Relaxed structures from a DFT study of SiHMe3 adsorbed on chlorinated monoclinic HfO2(-111), with 2.3 terminal Cl and 6.9 bridging Cl per nm²

They can include metastable forms and reference structures, such as a clean host or a free molecule. Learned potentials proposed many of the starting structures, and made any amorphous part.

A slab (C3Cl24H10Hf36O60Si), relaxed in r2SCAN+rVV10 with the first 42 atoms held:
134
Lattice="11.8704 0 0 -4.9449 11.0328 0 0 0 32" pbc="T T F"
Cl 4.511 2.11 5
Cl -1.092 5.788 5.001
Cl 5.171 9.465 5
Cl -0.351 2.509 5.469
Cl 5.913 6.187 5.468
Cl 0.31 9.863 5.469
Cl 7.944 3.608 5.684
Cl 2.34 7.286 5.684
Cl -3.265 10.963 5.684
Cl 7.888 0.628 5.99
Cl 2.283 4.305 5.99
Cl -3.322 7.982 5.99
O 10.39 0.469 7.192
Hf 9.594 2.335 7.177
O 4.785 4.146 7.191
Hf 3.989 6.012 7.177
O -0.821 7.824 7.192
Hf -1.616 9.69 7.177
Hf 3.752 2.41 7.281
Hf -1.853 6.087 7.281
Hf 4.412 9.765 7.281
O 4.139 0.48 7.472
O -1.466 4.158 7.473
O 4.799 7.835 7.473
Hf 6.124 0.074 7.667
Hf 0.519 3.752 7.667
Hf 6.784 7.429 7.666
O 1.78 2.051 7.759
O 8.045 5.729 7.76
O 2.44 9.406 7.759
Hf 0.452 0.42 7.875
Hf 6.717 4.098 7.874
Hf 1.112 7.775 7.874
O 5.896 2.092 8.122
O 0.29 5.77 8.122
O 6.556 9.447 8.122
O -0.585 2.196 8.509
O 5.681 5.873 8.509
O 0.076 9.551 8.509
O 8.383 2.891 8.671
O 2.777 6.569 8.671
O -2.828 10.246 8.671
O 3.76 2.922 9.389
O -1.845 6.599 9.389
O 4.421 10.276 9.386
O 6.623 0.19 9.748
O 1.02 3.868 9.748
O 7.283 7.545 9.747
O 0.229 0.29 9.986
O 6.494 3.968 9.985
O 0.889 7.644 9.986
Hf 5.439 2.032 10.283
Hf -0.166 5.711 10.285
Hf 6.1 9.386 10.282
O 4.192 0.409 10.449
O -1.411 4.087 10.448
O 4.85 7.764 10.45
Hf -0.272 2.315 10.624
Hf 5.992 5.993 10.623
Hf 0.385 9.672 10.626
Hf 8.53 3.481 10.664
Hf 2.922 7.154 10.667
Hf -2.683 10.833 10.668
O 9.673 1.692 10.83
O 4.066 5.367 10.83
O -1.538 9.047 10.83
Hf 8.43 0.061 10.977
Hf 2.823 3.737 10.983
Hf -2.781 7.417 10.981
O 1.755 1.819 11.298
O 8.02 5.5 11.294
O 2.412 9.175 11.294
O 7.241 1.913 11.509
O 1.633 5.583 11.519
O -3.971 9.264 11.511
O 4.496 2.837 11.886
O -1.108 6.52 11.885
O 5.155 10.194 11.881
O -0.121 2.907 12.644
O 6.142 6.585 12.642
O 0.529 10.261 12.65
O 8.853 3.593 12.746
O 3.238 7.261 12.751
O -2.362 10.943 12.752
O 7.979 0.003 13.137
O 2.373 3.675 13.149
O -3.234 7.358 13.145
Hf 1.547 1.674 13.416
Hf 7.814 5.359 13.411
Hf 2.204 9.035 13.409
O 0.2 0.06 13.495
O 6.475 3.744 13.496
O 0.868 7.412 13.511
Hf 7.737 2.028 13.556
Hf 2.127 5.698 13.572
Hf -3.482 9.38 13.569
O 9.718 1.624 13.812
O 4.111 5.297 13.813
O -1.495 8.978 13.817
Hf 4.504 3.365 13.989
Hf -1.105 7.048 13.995
Hf 5.155 10.725 13.984
O 3.459 1.627 14.136
Hf -1.353 3.446 14.139
O -2.143 5.31 14.124
Hf 4.908 7.121 14.135
O 4.116 8.985 14.115
Hf -0.696 10.797 14.158
Cl 6.003 1.47 15.229
Cl 0.384 5.141 15.268
Cl 6.633 8.817 15.255
Cl 0.309 2.166 15.609
Cl 6.581 5.845 15.606
Cl 0.991 9.525 15.606
Cl 8.591 3.259 15.81
Cl 2.99 6.93 15.818
Cl -2.678 10.598 15.782
Cl 3.815 3.663 16.3
Cl -1.797 7.349 16.3
Cl 4.441 11.016 16.289
H 4.444 0.507 17.316
H 7.251 1.35 18.106
H 6.189 2.761 18.233
Si 4.936 0.673 18.716
C 6.432 1.793 18.678
H 1.286 9.591 18.797
H 3.264 2.402 19.294
H -0.392 9.315 19.27
C 0.446 10.01 19.356
H 2.66 0.792 19.696
C 3.546 1.431 19.706
H 6.802 1.976 19.691
H 0.739 10.054 20.408
H 3.84 1.579 20.748

A slab (C3Cl24H10Hf36O60Si), relaxed in r2SCAN+rVV10 with the first 42 atoms held:
134
Lattice="11.8704 0 0 -4.9449 11.0328 0 0 0 32" pbc="T T F"
Cl 4.511 2.11 5
Cl -1.092 5.788 5.001
Cl 5.171 9.465 5
Cl -0.351 2.509 5.469
Cl 5.913 6.187 5.468
Cl 0.31 9.863 5.469
Cl 7.944 3.608 5.684
Cl 2.34 7.286 5.684
Cl -3.265 10.963 5.684
Cl 7.888 0.628 5.99
Cl 2.283 4.305 5.99
Cl -3.322 7.982 5.99
O 10.39 0.469 7.192
Hf 9.594 2.335 7.177
O 4.785 4.146 7.191
Hf 3.989 6.012 7.177
O -0.821 7.824 7.192
Hf -1.616 9.69 7.177
Hf 3.752 2.41 7.281
Hf -1.853 6.087 7.281
Hf 4.412 9.765 7.281
O 4.139 0.48 7.472
O -1.466 4.158 7.473
O 4.799 7.835 7.473
Hf 6.124 0.074 7.667
Hf 0.519 3.752 7.667
Hf 6.784 7.429 7.666
O 1.78 2.051 7.759
O 8.045 5.729 7.76
O 2.44 9.406 7.759
Hf 0.452 0.42 7.875
Hf 6.717 4.098 7.874
Hf 1.112 7.775 7.874
O 5.896 2.092 8.122
O 0.29 5.77 8.122
O 6.556 9.447 8.122
O -0.585 2.196 8.509
O 5.681 5.873 8.509
O 0.076 9.551 8.509
O 8.383 2.891 8.671
O 2.777 6.569 8.671
O -2.828 10.246 8.671
O 3.76 2.922 9.389
O -1.845 6.599 9.389
O 4.42 10.276 9.386
O 6.623 0.19 9.748
O 1.021 3.867 9.748
O 7.283 7.545 9.747
O 0.229 0.29 9.986
O 6.494 3.968 9.985
O 0.889 7.644 9.986
Hf 5.438 2.032 10.282
Hf -0.166 5.711 10.285
Hf 6.1 9.386 10.282
O 4.192 0.409 10.449
O -1.411 4.087 10.448
O 4.85 7.764 10.449
Hf -0.272 2.315 10.624
Hf 5.991 5.992 10.623
Hf 0.385 9.672 10.626
Hf 8.529 3.481 10.663
Hf 2.921 7.154 10.667
Hf -2.683 10.833 10.668
O 9.673 1.692 10.831
O 4.066 5.367 10.83
O -1.538 9.047 10.831
Hf 8.43 0.061 10.976
Hf 2.823 3.736 10.983
Hf -2.781 7.417 10.981
O 1.755 1.819 11.298
O 8.02 5.5 11.293
O 2.411 9.176 11.295
O 7.241 1.913 11.508
O 1.633 5.583 11.519
O -3.971 9.265 11.51
O 4.495 2.835 11.886
O -1.109 6.519 11.885
O 5.154 10.193 11.88
O -0.121 2.907 12.644
O 6.141 6.585 12.641
O 8.854 3.594 12.746
O 0.527 10.261 12.652
O 3.237 7.261 12.751
O -2.362 10.943 12.753
O 7.979 0.004 13.136
O 2.373 3.674 13.15
O -3.234 7.358 13.145
Hf 1.547 1.673 13.417
Hf 7.814 5.359 13.411
Hf 2.203 9.035 13.409
O 0.199 0.06 13.492
O 6.476 3.745 13.494
O 0.868 7.411 13.511
Hf 7.738 2.028 13.554
Hf 2.127 5.697 13.571
Hf -3.483 9.38 13.568
O 9.718 1.625 13.811
O 4.111 5.296 13.812
O -1.496 8.978 13.819
Hf 4.504 3.364 13.989
Hf -1.105 7.048 13.995
Hf 5.154 10.724 13.984
O 3.459 1.626 14.14
Hf -1.353 3.447 14.139
O -2.143 5.311 14.126
Hf 4.908 7.121 14.134
O 4.114 8.985 14.115
Hf -0.696 10.796 14.162
Cl 6.007 1.47 15.227
Cl 0.384 5.141 15.268
Cl 6.63 8.815 15.253
Cl 0.309 2.166 15.61
Cl 6.581 5.844 15.605
Cl 0.993 9.524 15.607
Cl 8.591 3.259 15.811
Cl 2.99 6.929 15.817
Cl -2.689 10.595 15.778
Cl 3.819 3.665 16.3
Cl -1.794 7.349 16.302
Cl 4.442 11.016 16.289
H 4.416 0.507 17.242
H 7.187 1.276 18.163
H 6.152 2.706 18.285
Si 4.838 0.638 18.668
C 6.358 1.724 18.716
H 1.132 9.523 18.782
H -0.577 9.28 19.148
H 3.174 2.393 19.19
C 0.271 9.953 19.299
H 2.516 0.789 19.525
C 3.413 1.409 19.596
H 6.694 1.875 19.745
H 0.5 9.969 20.367
H 3.652 1.529 20.656

A slab (C3Cl24H10Hf36O60Si), relaxed in r2SCAN+rVV10 with the first 42 atoms held:
134
Lattice="11.8704 0 0 -4.9449 11.0328 0 0 0 32" pbc="T T F"
Cl 4.511 2.11 5
Cl -1.092 5.788 5.001
Cl 5.171 9.465 5
Cl -0.351 2.509 5.469
Cl 5.913 6.187 5.468
Cl 0.31 9.863 5.469
Cl 7.944 3.608 5.684
Cl 2.34 7.286 5.684
Cl -3.265 10.963 5.684
Cl 7.888 0.628 5.99
Cl 2.283 4.305 5.99
Cl -3.322 7.982 5.99
O 10.39 0.469 7.192
Hf 9.594 2.335 7.177
O 4.785 4.146 7.191
Hf 3.989 6.012 7.177
O -0.821 7.824 7.192
Hf -1.616 9.69 7.177
Hf 3.752 2.41 7.281
Hf -1.853 6.087 7.281
Hf 4.412 9.765 7.281
O 4.139 0.48 7.472
O -1.466 4.158 7.473
O 4.799 7.835 7.473
Hf 6.124 0.074 7.667
Hf 0.519 3.752 7.667
Hf 6.784 7.429 7.666
O 1.78 2.051 7.759
O 8.045 5.729 7.76
O 2.44 9.406 7.759
Hf 0.452 0.42 7.875
Hf 6.717 4.098 7.874
Hf 1.112 7.775 7.874
O 5.896 2.092 8.122
O 0.29 5.77 8.122
O 6.556 9.447 8.122
O -0.585 2.196 8.509
O 5.681 5.873 8.509
O 0.076 9.551 8.509
O 8.383 2.891 8.671
O 2.777 6.569 8.671
O -2.828 10.246 8.671
O 3.76 2.922 9.389
O -1.845 6.599 9.389
O 4.42 10.276 9.386
O 6.623 0.19 9.748
O 1.02 3.867 9.748
O 7.283 7.545 9.747
O 0.229 0.29 9.986
O 6.494 3.968 9.985
O 0.889 7.644 9.986
Hf 5.438 2.032 10.282
Hf -0.167 5.711 10.285
Hf 6.099 9.386 10.282
O 4.191 0.409 10.449
O -1.412 4.087 10.448
O 4.85 7.764 10.449
Hf -0.272 2.315 10.624
Hf 5.991 5.993 10.623
Hf 0.385 9.672 10.626
Hf 8.529 3.481 10.663
Hf 2.921 7.154 10.667
Hf -2.683 10.833 10.668
O 9.673 1.692 10.83
O 4.066 5.367 10.83
O -1.538 9.047 10.831
Hf 8.43 0.061 10.976
Hf 2.823 3.737 10.983
Hf -2.781 7.417 10.981
O 1.755 1.819 11.298
O 8.02 5.5 11.293
O 2.411 9.176 11.295
O 7.241 1.913 11.508
O 1.632 5.583 11.519
O -3.972 9.265 11.51
O 4.495 2.836 11.886
O -1.109 6.519 11.885
O 5.154 10.193 11.881
O -0.122 2.907 12.644
O 6.141 6.586 12.641
O 8.853 3.594 12.746
O 0.527 10.261 12.652
O 3.237 7.261 12.751
O -2.362 10.943 12.753
O 7.978 0.004 13.136
O 2.373 3.674 13.149
O -3.234 7.358 13.145
Hf 1.546 1.674 13.417
Hf 7.814 5.359 13.411
Hf 2.203 9.035 13.409
O 0.199 0.06 13.493
O 6.475 3.745 13.494
O 0.868 7.412 13.511
Hf 7.737 2.028 13.555
Hf 2.127 5.697 13.572
Hf -3.483 9.38 13.568
O 9.718 1.625 13.811
O 4.111 5.297 13.811
O -1.496 8.978 13.818
Hf 4.503 3.365 13.988
Hf -1.105 7.048 13.995
Hf 5.154 10.725 13.984
O 3.458 1.626 14.139
Hf -1.353 3.446 14.139
O -2.143 5.31 14.125
Hf 4.908 7.121 14.134
O 4.115 8.985 14.115
Hf -0.697 10.797 14.161
Cl 6.005 1.472 15.228
Cl 0.384 5.141 15.268
Cl 6.631 8.815 15.254
Cl 0.308 2.166 15.61
Cl 6.58 5.844 15.605
Cl 0.992 9.526 15.607
Cl 8.59 3.259 15.81
Cl 2.99 6.93 15.817
Cl -2.687 10.595 15.779
Cl 3.815 3.666 16.298
Cl -1.796 7.349 16.302
Cl 4.441 11.017 16.289
H 4.414 0.516 17.262
H 7.194 1.311 18.147
H 6.158 2.742 18.247
Si 4.849 0.678 18.681
C 6.367 1.768 18.696
H 1.145 9.566 18.817
H 3.185 2.439 19.184
H -0.556 9.332 19.224
C 0.295 10.008 19.342
H 2.537 0.84 19.562
C 3.432 1.464 19.609
H 6.709 1.94 19.72
H 0.547 10.047 20.404
H 3.683 1.608 20.663
